Relaxed surfaces of BAgHg2Se4 (I-42m)

Miller indices refer to the conventional cell with roughly a = 5.7 Å, c = 11.8 Å. A slab's termination, or an adsorbate's site, needn't be the most stable one. Unless it was free, the lattice is the bulk crystal's, which may come from another functional.

A (001) slab (3 Ag, 3 B, 6 Hg and 12 Se atoms), relaxed in r2SCAN+rVV10:
24
Lattice="5.9164 0 0 0 5.9164 0 0 0 30.6859" pbc="T T F"
Hg 0 2.958 8.338
Se 4.531 0.953 8.647
Se 1.386 4.963 8.647
Ag 2.958 2.958 9.752
B 0 0 9.9
Se 1.183 1.283 11.035
Se 4.733 4.633 11.035
Hg 2.958 0 12.508
Hg 0 2.958 12.743
Se 4.159 1.696 14.219
Se 1.758 4.22 14.219
Ag 0 0 15.343
B 2.958 2.958 15.343
Se 1.758 1.696 16.467
Se 4.159 4.22 16.467
Hg 0 2.958 17.943
Hg 2.958 0 18.178
Se 4.733 1.283 19.651
Se 1.183 4.633 19.651
B 0 0 20.786
Ag 2.958 2.958 20.934
Se 1.386 0.953 22.039
Se 4.531 4.963 22.039
Hg 0 2.958 22.348

A (001) slab (3 Ag, 3 B, 6 Hg and 12 Se atoms), relaxed in r2SCAN+rVV10 with the first 8 atoms held:
24
Lattice="5.9164 0 0 0 5.9164 0 0 0 29.0927" pbc="T T F"
Se 4.19 1.726 12.629
Se 1.726 4.19 12.629
Ag 0 0 13.75
B 2.958 2.958 13.75
Se 1.726 1.726 14.871
Se 4.19 4.19 14.871
Hg 2.958 0 16.464
Hg 0 2.958 16.464
Se 4.718 1.199 7.176
Se 1.199 4.718 7.176
Ag 2.958 2.958 8.168
B 0 0 8.264
Se 1.252 1.252 9.419
Se 4.664 4.664 9.419
Hg 2.958 0 10.993
Hg 0 2.958 10.993
Se 4.675 1.241 18.078
Se 1.241 4.675 18.078
B 0 0 19.167
Ag 2.958 2.958 19.342
Se 1.2 1.2 20.348
Se 4.716 4.716 20.348
Hg 2.958 0 22.11
Hg 0 2.958 22.11
